Relaxed structures from a DFT study of Ag on B's site in free-standing monolayer h-BN

They can include metastable forms and reference structures, such as a clean host or a free molecule. Learned potentials proposed many of the starting structures, and made any amorphous part.

A slab (AgB80N81, charge +2), relaxed in HSE06:
162
Lattice="22.4557 0 0 -11.2278 19.4472 0 0 0 16" pbc="T T F"
Ag 0 0.04 6.871
N -9.702 18.599 7.899
N 9.703 18.599 7.899
N 0 1.67 7.974
N 2.518 1.435 8.434
N 19.938 1.435 8.435
B 1.296 2.189 8.36
B 21.159 2.189 8.361
N 11.228 16.586 8.418
B -9.943 17.252 8.362
B 9.944 17.253 8.361
B -8.642 19.439 8.368
B 8.642 19.44 8.368
N -1.255 3.605 8.61
N 1.255 3.605 8.609
B 11.228 15.136 8.636
B 3.761 2.163 8.679
B 18.694 2.163 8.681
B 0 4.329 8.665
B 2.511 4.326 8.737
B 19.945 4.326 8.741
N 9.983 14.416 8.731
N 12.473 14.416 8.732
N -8.718 16.562 8.675
N 8.718 16.562 8.672
N -7.446 18.723 8.7
N 7.446 18.724 8.698
B 5.021 0.005 8.838
B 17.435 0.006 8.837
N 4.999 1.442 8.812
N 17.457 1.442 8.814
N 3.748 3.596 8.759
N 18.707 3.596 8.763
N -2.497 5.757 8.84
N 0 5.753 8.802
N 2.497 5.757 8.837
B 9.983 12.967 8.831
B 12.473 12.967 8.832
B -8.726 15.114 8.765
B 8.726 15.114 8.762
B -7.461 17.28 8.759
B 7.461 17.281 8.756
B 6.249 2.165 8.923
B 16.207 2.165 8.927
N 6.241 3.602 8.928
N 16.215 3.602 8.935
B 4.998 4.322 8.871
B 17.458 4.322 8.878
N 4.992 5.759 8.91
N 17.464 5.759 8.917
B -1.249 6.479 8.858
B 1.25 6.479 8.857
B 3.746 6.482 8.899
B 18.709 6.482 8.904
N -3.743 7.919 8.948
N -1.248 7.915 8.928
N 1.248 7.915 8.928
N 3.743 7.919 8.946
N 9.981 10.088 8.937
N 12.474 10.088 8.938
B 8.733 10.805 8.932
B 11.228 10.808 8.912
B 13.723 10.805 8.933
N 8.736 12.251 8.892
N 11.228 12.251 8.854
N 13.72 12.251 8.893
B -7.484 12.963 8.917
B 7.485 12.963 8.915
N -7.485 14.406 8.883
N 7.485 14.406 8.88
B -6.235 15.12 8.945
B 6.235 15.12 8.942
N -6.234 16.566 8.918
N 6.234 16.566 8.915
B 7.496 0.004 9.026
B 14.96 0.004 9.026
N 7.488 1.443 9.006
N 14.968 1.443 9.009
B 8.736 2.164 9.044
B 13.72 2.164 9.048
N 8.734 3.604 9.025
N 13.722 3.604 9.03
B 7.49 4.326 8.981
B 9.983 4.324 9.036
B 12.473 4.325 9.039
B 14.966 4.326 8.988
N 7.487 5.764 8.977
N 9.981 5.765 9.015
N 12.475 5.765 9.018
N 14.969 5.764 8.984
B 6.241 6.482 8.954
B 8.734 6.485 8.994
B 11.228 6.487 9.009
B 13.722 6.485 8.998
B 16.214 6.482 8.96
N 6.239 7.923 8.967
N 8.734 7.926 8.981
N 11.228 7.927 8.985
N 13.722 7.926 8.982
N 16.217 7.923 8.97
B -4.99 8.641 8.971
B -2.496 8.639 8.961
B 0 8.639 8.954
B 2.496 8.639 8.96
B 4.991 8.641 8.969
B 7.486 8.646 8.972
B 9.982 8.645 8.971
B 12.474 8.645 8.971
B 14.969 8.646 8.974
N -4.991 10.082 8.989
N -2.495 10.079 9.002
N 0 10.078 9.005
N 2.495 10.079 9.001
N 4.991 10.082 8.988
N 7.487 10.086 8.961
N 14.969 10.086 8.963
B -3.742 10.802 9.009
B -1.247 10.799 9.024
B 1.247 10.799 9.023
B 3.743 10.802 9.007
B 6.239 10.802 8.975
B 16.217 10.802 8.977
N -6.239 12.245 8.97
N -3.743 12.242 9.03
N 3.744 12.242 9.029
N 6.239 12.245 8.968
B -4.989 12.961 9.006
B 4.989 12.961 9.004
N -4.992 14.405 9.013
N 4.992 14.405 9.01
B -4.979 17.288 8.992
B 4.979 17.288 8.989
N -4.979 18.728 8.973
N 4.979 18.728 8.971
B 9.984 0.002 9.107
B 12.472 0.002 9.107
N 9.981 1.443 9.088
N 12.475 1.443 9.089
B 11.228 2.165 9.082
N 11.228 3.604 9.058
N -1.248 12.241 9.059
N 1.248 12.241 9.059
B -2.496 12.961 9.061
B 0 12.963 9.078
B 2.496 12.961 9.06
N -2.497 14.404 9.084
N 0 14.403 9.107
N 2.497 14.404 9.083
B -3.741 15.125 9.057
B -1.246 15.124 9.109
B 1.246 15.124 9.109
B 3.741 15.125 9.055
N -3.742 16.566 9.062
N -1.247 16.565 9.123
N 1.247 16.565 9.122
N 3.742 16.566 9.06
B -2.492 17.287 9.096
B 0 17.288 9.129
B 2.492 17.287 9.095
N -2.492 18.728 9.087
N 0 18.728 9.127
N 2.492 18.728 9.086

A slab (AgB80N81, charge +1, net moment 1 μB), relaxed in HSE06:
162
Lattice="22.4557 0 0 -11.2278 19.4472 0 0 0 16" pbc="T T F"
Ag 0 0.037 6.818
N 0 1.677 8.138
N -9.76 18.612 8.124
N 9.76 18.612 8.124
B 2.562 0.001 8.546
B 19.894 0.001 8.546
B -9.952 17.24 8.541
B 9.952 17.24 8.541
N 2.499 1.438 8.644
N 19.957 1.438 8.643
B 1.284 2.202 8.551
B 21.171 2.202 8.55
N 11.228 16.574 8.63
N -1.256 3.618 8.776
N 1.256 3.618 8.777
B 0 4.339 8.831
B 11.228 15.123 8.838
N -8.717 16.551 8.773
N 8.717 16.551 8.774
B -7.463 17.276 8.833
B 7.463 17.276 8.834
N -7.454 18.723 8.78
N 7.454 18.723 8.78
B 5.016 0.004 8.917
B 17.44 0.004 8.917
N 4.992 1.442 8.937
N 17.464 1.442 8.936
B 3.753 2.164 8.852
B 18.703 2.164 8.851
N 3.745 3.598 8.931
N 18.711 3.599 8.929
B 2.51 4.334 8.909
B 19.946 4.334 8.907
N 9.982 14.41 8.92
N 12.473 14.409 8.918
B 8.725 15.109 8.904
B 13.73 15.109 8.902
B 6.244 2.165 9.039
B 16.212 2.165 9.038
B 4.996 4.323 9.034
B 17.459 4.323 9.031
N -2.498 5.763 9.004
N 0 5.762 8.966
N 2.498 5.763 9.007
B -1.251 6.487 9.017
B 1.251 6.487 9.019
B 9.981 12.963 9.019
B 12.474 12.962 9.017
N -7.483 14.402 9.001
N 7.483 14.402 9.004
B -6.232 15.119 9.019
B 6.232 15.119 9.022
N -6.232 16.564 8.971
N 6.232 16.564 8.972
B -4.98 17.285 9.029
B 4.98 17.285 9.03
N -4.982 18.727 9.019
N 4.982 18.727 9.02
B 7.494 0.002 9.084
B 14.961 0.002 9.084
N 7.485 1.442 9.093
N 14.97 1.442 9.092
B 8.735 2.163 9.14
B 13.72 2.163 9.139
N 6.238 3.601 9.071
N 16.217 3.601 9.069
B 7.489 4.324 9.128
B 14.967 4.324 9.126
N 4.991 5.76 9.081
N 7.486 5.762 9.147
N 14.97 5.762 9.143
N 17.465 5.76 9.077
B 3.748 6.486 9.069
B 6.241 6.483 9.128
B 16.215 6.483 9.123
B 18.707 6.486 9.065
N -3.744 7.922 9.104
N -1.248 7.92 9.077
N 1.248 7.92 9.079
N 3.744 7.922 9.11
N 6.239 7.922 9.143
N 16.217 7.922 9.138
B -2.497 8.643 9.105
B 0 8.643 9.095
B 2.497 8.643 9.108
B 4.993 8.643 9.133
B 14.969 8.643 9.148
B 17.463 8.643 9.127
N -4.991 10.083 9.132
N -2.496 10.081 9.127
N 0 10.081 9.125
N 2.496 10.081 9.131
N 4.991 10.083 9.139
N 7.487 10.084 9.139
N 9.981 10.086 9.135
N 12.475 10.086 9.132
N 14.969 10.084 9.134
B -6.239 10.802 9.125
B -3.743 10.802 9.131
B -1.248 10.803 9.133
B 1.248 10.803 9.135
B 3.743 10.802 9.136
B 6.238 10.802 9.131
B 8.734 10.803 9.119
B 11.228 10.803 9.11
B 13.722 10.803 9.114
N -6.238 12.243 9.102
N -3.743 12.243 9.129
N -1.248 12.243 9.144
N 1.248 12.243 9.145
N 3.743 12.243 9.133
N 6.238 12.243 9.108
N 8.735 12.247 9.071
N 11.228 12.248 9.052
N 13.721 12.247 9.067
B -7.484 12.959 9.06
B -4.989 12.961 9.106
B -2.495 12.963 9.137
B 0 12.963 9.148
B 2.495 12.963 9.14
B 4.989 12.961 9.111
B 7.484 12.959 9.064
N -4.99 14.404 9.082
N -2.495 14.404 9.134
N 2.495 14.404 9.136
N 4.99 14.404 9.085
B -3.74 15.123 9.104
B -1.247 15.124 9.146
B 1.247 15.124 9.147
B 3.74 15.123 9.106
N -3.741 16.566 9.092
N -1.247 16.566 9.148
N 1.247 16.566 9.148
N 3.741 16.566 9.093
B -2.491 17.286 9.125
B 2.491 17.286 9.126
N -2.493 18.728 9.128
N 2.493 18.728 9.128
B 9.983 0.002 9.153
B 12.473 0.002 9.153
N 9.98 1.442 9.161
N 12.475 1.442 9.161
B 11.228 2.163 9.171
N 8.733 3.602 9.154
N 11.228 3.603 9.18
N 13.723 3.602 9.152
B 9.981 4.324 9.176
B 12.474 4.324 9.175
N 9.98 5.763 9.181
N 12.475 5.763 9.18
B 8.734 6.484 9.169
B 11.228 6.484 9.182
B 13.721 6.484 9.166
N 8.734 7.924 9.167
N 11.228 7.924 9.173
N 13.722 7.924 9.163
B 7.487 8.643 9.153
B 9.981 8.644 9.162
B 12.475 8.644 9.16
N 0 14.404 9.152
B 0 17.287 9.155
N 0 18.728 9.16

A slab (AgB80N81, charge -1, net moment 1 μB), relaxed in HSE06:
162
Lattice="22.4557 0 0 -11.2278 19.4472 0 0 0 16" pbc="T T F"
Ag 11.228 19.363 6.709
N 0 1.771 7.778
N -9.804 18.583 8.012
N 9.805 18.584 8.012
N 2.485 1.458 8.349
N 19.971 1.458 8.348
B -1.216 2.248 8.262
B 1.216 2.248 8.262
B -8.722 19.435 8.33
B 8.722 19.436 8.329
B -9.948 17.245 8.4
B 9.948 17.246 8.398
N 11.228 16.533 8.477
B 3.71 2.154 8.639
B 18.746 2.155 8.639
N -1.255 3.638 8.75
N 1.255 3.638 8.749
N -8.718 16.536 8.749
N 8.718 16.536 8.742
N -7.476 18.727 8.682
N 7.476 18.727 8.677
B 4.981 0 8.801
B 17.474 0 8.797
N 4.978 1.442 8.765
N 17.478 1.442 8.764
N 3.736 3.602 8.806
N 18.72 3.602 8.809
B 11.228 15.127 8.753
B -7.489 17.288 8.799
B 7.489 17.288 8.791
B 6.219 2.157 8.885
B 16.237 2.157 8.885
N 6.232 3.6 8.927
N 16.224 3.6 8.93
B -2.488 4.328 8.888
B 0 4.334 8.855
B 2.488 4.328 8.885
B 4.975 4.313 8.927
B 17.481 4.313 8.932
N 9.98 14.396 8.884
N 12.476 14.397 8.889
B -8.729 15.118 8.901
B 8.729 15.118 8.893
N 4.993 18.728 8.943
B 7.477 0 8.994
B 14.979 0 8.99
N 7.477 1.44 8.962
N 9.977 1.44 9.041
N 12.478 1.44 9.04
N 14.979 1.44 8.96
B 8.724 2.157 9.005
B 11.228 2.158 9.04
B 13.732 2.157 9.005
N 8.729 3.599 9.01
N 11.228 3.599 9.038
N 13.727 3.599 9.012
B 7.476 4.316 8.997
B 9.977 4.317 9.038
B 12.479 4.317 9.04
B 14.98 4.316 9.001
N 4.986 5.758 9.043
N 7.482 5.759 9.049
N 11.228 12.24 9.032
B 9.981 12.967 9.002
B 12.474 12.967 9.007
N -7.482 14.399 9.046
N 7.482 14.399 9.034
N -6.239 16.567 8.979
N 6.239 16.567 8.969
B -4.997 17.29 9.016
B 4.997 17.29 9.007
N -4.994 18.728 8.95
B 9.977 0 9.071
B 12.478 0 9.069
N -2.496 5.768 9.073
N 0 5.771 9.074
N 2.496 5.768 9.068
N 9.979 5.759 9.061
N 12.477 5.759 9.064
N 14.974 5.759 9.058
N 17.47 5.758 9.052
B -3.738 6.48 9.112
B -1.246 6.481 9.132
B 1.246 6.481 9.129
B 3.738 6.48 9.103
B 6.23 6.476 9.08
B 8.729 6.478 9.075
B 11.228 6.478 9.076
B 13.727 6.478 9.082
B 16.225 6.476 9.091
N 6.235 7.919 9.14
N 8.731 7.919 9.107
N 11.228 7.919 9.098
N 13.724 7.919 9.116
B 7.482 8.64 9.135
B 9.979 8.64 9.106
B 12.477 8.64 9.11
B 14.973 8.64 9.148
N 9.98 10.08 9.105
N 12.476 10.08 9.11
B 8.732 10.804 9.115
B 11.228 10.804 9.085
B 13.723 10.804 9.124
N 8.733 12.242 9.081
N 13.723 12.242 9.089
B -7.485 12.965 9.109
B 7.485 12.964 9.097
N 4.991 14.408 9.146
B -6.242 15.13 9.065
B 6.241 15.13 9.052
N -3.746 16.569 9.113
N 3.745 16.569 9.104
B -2.5 17.289 9.119
B 0 17.289 9.148
B 2.499 17.289 9.113
N -2.498 18.728 9.068
N 0 18.728 9.102
N 2.498 18.728 9.064
N -3.742 7.923 9.198
N -1.248 7.926 9.23
N 1.248 7.926 9.226
N 3.742 7.924 9.187
N 16.22 7.919 9.154
B -4.988 8.641 9.197
B -2.494 8.642 9.24
B 2.494 8.642 9.232
B 4.988 8.641 9.183
N -4.99 10.083 9.227
N 4.99 10.083 9.213
N 7.484 10.081 9.151
N 14.971 10.081 9.164
B -6.237 10.804 9.193
B 3.743 10.805 9.243
B 6.237 10.804 9.18
N -6.237 12.243 9.18
N -3.744 12.247 9.25
N 3.743 12.247 9.238
N 6.237 12.243 9.166
B -4.992 12.969 9.2
B 2.496 12.969 9.249
B 4.992 12.968 9.187
N -4.992 14.408 9.159
N -2.497 14.409 9.225
N 0 14.409 9.245
N 2.496 14.409 9.217
B -3.746 15.13 9.168
B -1.249 15.129 9.216
B 1.249 15.129 9.212
B 3.746 15.13 9.158
N -1.249 16.569 9.17
N 1.249 16.569 9.166
B 0 8.642 9.255
N -2.496 10.086 9.276
N 0 10.087 9.291
N 2.496 10.086 9.267
B -3.743 10.805 9.255
B -1.248 10.806 9.289
B 1.248 10.806 9.284
N -1.248 12.248 9.286
N 1.248 12.248 9.281
B -2.497 12.969 9.257
B 0 12.968 9.274

A slab (AgB80N81, charge -2), relaxed in HSE06:
162
Lattice="22.4557 0 0 -11.2278 19.4472 0 0 0 16" pbc="T T F"
Ag 0.006 0.004 6.555
N 9.733 18.584 7.916
N 0.004 1.711 7.951
N -9.744 18.595 7.95
N 19.95 1.444 8.439
B -1.218 2.206 8.373
B 1.221 2.208 8.387
N 11.226 16.555 8.438
B -9.926 17.29 8.372
B 9.921 17.286 8.361
B -8.705 19.4 8.386
B 8.703 19.396 8.362
N 2.508 1.448 8.465
B 3.708 2.141 8.79
B 18.747 2.139 8.754
N -1.258 3.625 8.837
B 11.226 15.166 8.754
N -8.718 16.545 8.836
N 8.716 16.544 8.842
N 7.458 18.723 8.842
N 17.469 1.438 8.927
N 1.258 3.626 8.853
N 18.715 3.598 8.913
B -0.001 4.312 8.944
N 9.98 14.409 8.927
N 12.473 14.409 8.912
B -7.493 17.29 8.943
B 7.492 17.29 8.949
N -7.459 18.724 8.852
N 4.986 1.439 8.96
N 3.74 3.598 8.96
B -2.486 4.316 8.968
B 2.485 4.316 9.005
B 17.483 4.307 9.04
B 12.471 12.987 9.039
B -8.733 15.136 8.967
B 8.731 15.137 8.99
B -6.247 19.441 9.004
B 6.247 19.44 8.99
B 6.216 2.152 9.1
B 16.239 2.151 9.061
N 6.233 3.599 9.129
N 16.221 3.599 9.074
B 4.971 4.307 9.1
N -2.497 5.766 9.137
N 17.469 5.758 9.133
N 11.227 12.248 9.074
N 13.721 12.249 9.133
B 9.983 12.987 9.061
N -7.483 14.402 9.136
N 7.479 1.439 9.208
N 14.976 1.439 9.182
B 13.733 2.156 9.229
N 8.729 3.599 9.241
N 13.725 3.599 9.205
B 7.473 4.315 9.206
B 12.479 4.318 9.232
B 14.981 4.315 9.152
N -0.001 5.763 9.153
N 2.495 5.765 9.184
N 4.986 5.757 9.208
N 7.482 5.76 9.241
N 9.979 5.761 9.249
N 12.476 5.761 9.222
N 14.972 5.76 9.174
B -3.737 6.476 9.174
B -1.245 6.473 9.198
B 1.243 6.472 9.225
B 3.735 6.475 9.242
B 11.227 6.482 9.234
B 13.727 6.48 9.202
B 16.226 6.476 9.174
N -3.742 7.923 9.25
N 11.227 7.924 9.222
N 13.724 7.923 9.205
N 16.22 7.922 9.214
B -4.987 8.641 9.248
B 9.979 8.648 9.232
B 12.476 8.648 9.202
B 14.973 8.645 9.212
N 9.98 10.087 9.205
N 12.475 10.086 9.174
N 14.97 10.085 9.214
B -6.238 10.807 9.248
B 8.734 10.815 9.229
B 11.227 10.816 9.152
B 13.722 10.814 9.174
N -6.237 12.244 9.25
N 8.734 12.25 9.182
B -7.487 12.973 9.174
B 7.488 12.974 9.234
N 7.484 14.404 9.182
B -6.245 15.132 9.198
B 6.246 15.134 9.243
N -6.237 16.565 9.152
N 6.238 16.566 9.177
B -5.001 17.288 9.224
B 5.001 17.289 9.243
N -4.988 18.726 9.183
N 4.988 18.726 9.182
B -3.753 19.444 9.242
B 3.752 19.445 9.234
B 9.977 -0.002 9.337
B 12.479 -0.002 9.335
N 9.978 1.439 9.303
N 12.478 1.44 9.294
B 8.722 2.156 9.253
B 11.228 2.157 9.289
N 11.228 3.6 9.263
B 9.976 4.318 9.253
B 6.228 6.475 9.253
B 8.728 6.481 9.253
N -1.248 7.922 9.296
N 1.246 7.922 9.327
N 3.742 7.922 9.327
N 6.236 7.921 9.303
N 8.732 7.923 9.263
B -2.493 8.639 9.3
B -0.001 8.637 9.342
B 4.987 8.641 9.337
B 7.482 8.645 9.289
N -4.99 10.084 9.28
N -2.495 10.083 9.347
N 7.486 10.086 9.293
B -3.743 10.804 9.326
B 6.238 10.808 9.334
N -3.743 12.245 9.347
N 6.239 12.246 9.329
B -4.993 12.969 9.299
N -4.991 14.405 9.296
B -3.748 15.128 9.342
N -3.744 16.566 9.327
N -2.496 18.726 9.328
N 2.497 18.727 9.33
B 2.492 8.638 9.357
N 0 10.083 9.395
N 2.495 10.083 9.407
N 4.99 10.084 9.372
B -1.248 10.802 9.388
B 1.247 10.802 9.419
B 3.743 10.804 9.403
N -1.248 12.244 9.415
N 1.248 12.244 9.444
N 3.744 12.245 9.42
B -2.497 12.965 9.388
B 0 12.965 9.437
B 2.497 12.966 9.438
B 4.994 12.97 9.373
N -2.496 14.405 9.396
N 0 14.405 9.445
N 2.496 14.406 9.437
N 4.992 14.407 9.356
B -1.25 15.126 9.419
B 1.25 15.127 9.438
B 3.749 15.129 9.387
N -1.248 16.566 9.408
N 1.249 16.567 9.421
N 3.745 16.567 9.356
B -2.501 17.286 9.357
B 0 17.286 9.403
B 2.502 17.287 9.373
N 0 18.727 9.372

A slab (AgB80N81, charge +1, net moment 1 μB), relaxed in rev-vdW-DF2:
162
Lattice="22.5838 0 0 -11.2919 19.5581 0 0 0 16" pbc="T T F"
Ag 0 0.023 6.836
N 0 1.696 8.025
N -9.815 18.714 8.009
N 9.815 18.714 8.009
B -1.279 2.217 8.413
B 1.279 2.217 8.413
N 11.292 16.654 8.45
B -10.006 17.345 8.389
B 10.006 17.345 8.388
B -8.726 19.553 8.401
B 8.726 19.553 8.401
N 2.521 1.454 8.473
N 20.063 1.454 8.472
B 3.767 2.173 8.715
B 18.816 2.173 8.715
N -1.263 3.641 8.716
N 1.263 3.641 8.716
B 11.292 15.213 8.695
N -8.766 16.643 8.69
N 8.766 16.643 8.689
N -7.499 18.83 8.703
N 7.499 18.83 8.702
B 5.035 0.002 8.839
B 17.549 0.002 8.838
N 5.021 1.451 8.828
N 17.563 1.451 8.828
N 3.767 3.621 8.828
N 18.817 3.621 8.828
B 0 4.357 8.787
B 2.518 4.355 8.842
B 20.065 4.355 8.843
N 10.039 14.488 8.808
N 12.545 14.488 8.809
B -8.778 15.201 8.824
B 8.778 15.201 8.823
B -7.515 17.378 8.769
B 7.515 17.378 8.768
B 6.274 2.175 8.947
B 16.31 2.175 8.947
B 5.021 4.345 8.943
B 17.563 4.345 8.944
N 0 5.795 8.945
B 10.038 13.041 8.923
B 12.545 13.041 8.924
N -6.27 16.659 8.935
N 6.27 16.659 8.934
B 7.531 0.001 9.032
B 15.052 0.001 9.032
N 7.527 1.45 9.022
N 15.057 1.45 9.022
N 6.274 3.622 8.977
N 16.31 3.622 8.977
B 7.528 4.346 9.04
B 15.055 4.346 9.041
N -2.512 5.797 8.968
N 2.512 5.797 8.968
N 5.019 5.793 9.011
N 17.565 5.793 9.012
B -3.766 6.52 9.022
B -1.257 6.52 9.001
B 1.257 6.52 9
B 3.766 6.52 9.021
N 10.038 10.143 9.048
N 12.546 10.143 9.049
B 8.784 10.868 9.043
B 11.292 10.867 9.02
B 13.8 10.868 9.044
N 8.784 12.317 8.995
N 11.292 12.316 8.954
N 13.799 12.317 8.996
B -7.528 13.037 9.01
B 7.528 13.037 9.009
N -7.526 14.485 8.955
N 7.526 14.485 8.954
B -6.272 15.21 8.991
B 6.272 15.21 8.99
B -5.016 17.385 8.999
B 5.016 17.385 8.998
N -5.013 18.834 8.97
N 5.013 18.834 8.969
B 10.037 0.001 9.113
B 12.546 0.001 9.113
N 10.037 1.45 9.103
N 12.547 1.45 9.103
B 8.783 2.174 9.068
B 11.292 2.174 9.106
B 13.801 2.174 9.069
N 8.782 3.623 9.07
N 11.292 3.623 9.101
N 13.801 3.623 9.071
B 10.037 4.347 9.092
B 12.547 4.347 9.092
N 7.528 5.795 9.062
N 10.037 5.796 9.093
N 12.547 5.796 9.093
N 15.056 5.795 9.063
B 6.274 6.519 9.055
B 8.783 6.52 9.083
B 11.292 6.52 9.094
B 13.801 6.52 9.084
B 16.31 6.519 9.056
N -3.765 7.967 9.079
N -1.255 7.966 9.076
N 1.255 7.966 9.075
N 3.765 7.967 9.077
N 6.274 7.968 9.083
N 8.783 7.969 9.084
N 11.292 7.969 9.084
N 13.801 7.969 9.085
N 16.31 7.968 9.084
B -5.02 8.693 9.095
B -2.51 8.692 9.098
B 0 8.691 9.099
B 2.51 8.692 9.097
B 5.02 8.693 9.093
B 7.529 8.693 9.084
B 10.037 8.694 9.075
B 12.547 8.694 9.076
B 15.055 8.693 9.085
N -5.019 10.141 9.111
N -2.51 10.14 9.131
N 0 10.139 9.137
N 2.51 10.14 9.13
N 5.019 10.141 9.109
N 7.529 10.142 9.076
N 15.055 10.142 9.078
B -6.274 10.866 9.09
B -3.765 10.865 9.127
B -1.255 10.864 9.146
B 1.255 10.864 9.145
B 3.765 10.865 9.125
B 6.274 10.866 9.088
N -6.274 12.314 9.072
N -3.765 12.314 9.13
N 3.765 12.314 9.129
N 6.274 12.314 9.07
B -5.019 13.038 9.095
B -2.51 13.038 9.147
B 2.51 13.038 9.146
B 5.019 13.038 9.093
N -5.019 14.487 9.072
N -2.51 14.487 9.142
N 2.51 14.487 9.141
N 5.019 14.487 9.07
B -3.764 15.211 9.101
B 3.764 15.211 9.1
N -3.764 16.661 9.08
N -1.255 16.661 9.144
N 1.255 16.661 9.143
N 3.764 16.661 9.079
B -2.509 17.386 9.109
B 0 17.385 9.143
B 2.509 17.386 9.109
N -2.509 18.835 9.094
N 0 18.834 9.132
N 2.509 18.835 9.093
N -1.255 12.313 9.16
N 1.255 12.313 9.159
B 0 13.037 9.164
N 0 14.487 9.164
B -1.255 15.212 9.153
B 1.255 15.212 9.153

A slab (AgB80N81, net moment 2 μB), relaxed in rev-vdW-DF2:
162
Lattice="22.5838 0 0 -11.2919 19.5581 0 0 0 16" pbc="T T F"
Ag 0.007 0.004 6.791
N 0.003 1.69 8.01
N -9.827 18.715 8.01
N 9.831 18.714 7.998
N 2.521 1.455 8.447
N 20.065 1.455 8.426
B -1.271 2.22 8.371
B 1.274 2.221 8.382
N 11.293 16.649 8.428
B -10.005 17.347 8.372
B 10.006 17.346 8.363
B -8.732 19.551 8.382
B 8.734 19.551 8.362
B 3.763 2.173 8.695
B 18.821 2.173 8.666
N -1.264 3.647 8.68
N 1.265 3.647 8.692
B 11.292 15.213 8.668
N -8.766 16.64 8.681
N 8.766 16.639 8.666
B 7.517 17.379 8.743
N -7.501 18.83 8.691
N 7.501 18.83 8.665
B 5.03 0.001 8.829
B 17.553 0.001 8.798
N 5.02 1.45 8.81
N 17.564 1.45 8.777
N 3.766 3.622 8.811
N 18.818 3.622 8.782
B -2.516 4.356 8.809
B 0 4.358 8.765
B 2.516 4.356 8.83
N 10.038 14.486 8.78
N 12.546 14.486 8.784
B -8.777 15.201 8.81
B 8.777 15.201 8.8
B -7.517 17.379 8.765
B 6.271 2.173 8.921
B 16.312 2.173 8.887
N 6.273 3.622 8.946
N 16.31 3.622 8.911
B 5.018 4.344 8.922
B 17.565 4.345 8.889
N -2.512 5.799 8.948
N 0 5.798 8.939
N 11.292 12.314 8.914
B 10.038 13.04 8.891
B 12.545 13.04 8.892
N -7.526 14.483 8.949
N 7.526 14.483 8.939
N -6.271 16.659 8.938
N 6.27 16.659 8.916
N 5.014 18.834 8.936
B 7.53 0.001 9.021
B 15.054 0.001 8.993
N 7.526 1.449 8.996
N 15.057 1.449 8.965
B 8.781 2.173 9.03
B 13.802 2.173 9.007
N 8.782 3.622 9.02
N 11.292 3.622 9.034
N 13.801 3.622 8.997
B 7.527 4.346 8.999
B 10.037 4.346 9.029
B 12.547 4.346 9.017
B 15.056 4.346 8.969
N 2.511 5.799 8.968
N 5.018 5.793 8.998
N 7.528 5.795 9.022
N 10.037 5.795 9.027
N 12.546 5.795 9.015
N 15.056 5.795 8.993
N 17.565 5.793 8.966
B -3.766 6.521 8.998
B -1.256 6.52 8.995
B 1.255 6.52 9.005
B 3.765 6.52 9.023
B 6.273 6.518 9.032
B 8.782 6.519 9.031
B 11.292 6.519 9.021
B 13.801 6.519 9.011
B 16.311 6.518 9.003
N 8.783 7.968 9.037
N 11.292 7.968 9.017
N 13.801 7.968 9.02
N 16.31 7.967 9.042
B 10.037 8.693 9.02
B 12.546 8.693 9.012
B 15.055 8.692 9.037
N 10.037 10.142 9.001
N 12.546 10.141 8.996
N 15.055 10.141 9.043
B 8.783 10.867 9.011
B 11.292 10.866 8.972
B 13.8 10.866 9.004
N 8.784 12.315 8.969
N 13.8 12.315 8.968
B -7.528 13.037 8.999
B 7.527 13.037 8.996
B -6.273 15.211 8.995
B 6.272 15.211 8.98
B -5.018 17.385 9.004
B 5.017 17.385 8.979
N -5.014 18.834 8.966
B 10.037 0.001 9.092
B 12.546 0.001 9.081
N 10.037 1.449 9.063
N 12.547 1.449 9.051
B 11.292 2.173 9.052
N -3.765 7.968 9.069
N -1.255 7.967 9.089
N 1.255 7.967 9.097
N 3.765 7.968 9.09
N 6.273 7.967 9.067
B -5.02 8.692 9.075
B -2.51 8.692 9.108
B 0 8.691 9.125
B 2.51 8.692 9.122
B 5.019 8.692 9.096
B 7.528 8.692 9.055
N -5.02 10.141 9.105
N 5.019 10.141 9.119
N 7.529 10.142 9.055
B -6.274 10.865 9.075
B -3.765 10.865 9.143
B 6.274 10.865 9.085
N -6.274 12.314 9.07
N 6.274 12.314 9.071
B -5.02 13.039 9.108
B 5.019 13.039 9.106
N -5.02 14.488 9.088
N 5.019 14.488 9.077
B -3.765 15.212 9.124
B 3.765 15.212 9.111
N -3.765 16.661 9.095
N 3.765 16.661 9.076
B -2.51 17.386 9.119
B 0 17.386 9.148
B 2.51 17.386 9.103
N -2.509 18.834 9.087
N 0 18.835 9.116
N 2.509 18.834 9.067
N -2.51 10.14 9.156
N 0 10.14 9.178
N 2.51 10.14 9.165
B -1.255 10.865 9.184
B 1.255 10.865 9.187
B 3.765 10.865 9.151
N -3.765 12.314 9.156
N -1.255 12.314 9.204
N 1.255 12.314 9.205
N 3.765 12.314 9.157
B -2.51 13.039 9.183
B 0 13.039 9.209
B 2.51 13.039 9.182
N -2.511 14.488 9.177
N 0 14.488 9.204
N 2.51 14.488 9.169
B -1.255 15.212 9.186
B 1.255 15.213 9.18
N -1.255 16.661 9.162
N 1.255 16.662 9.155
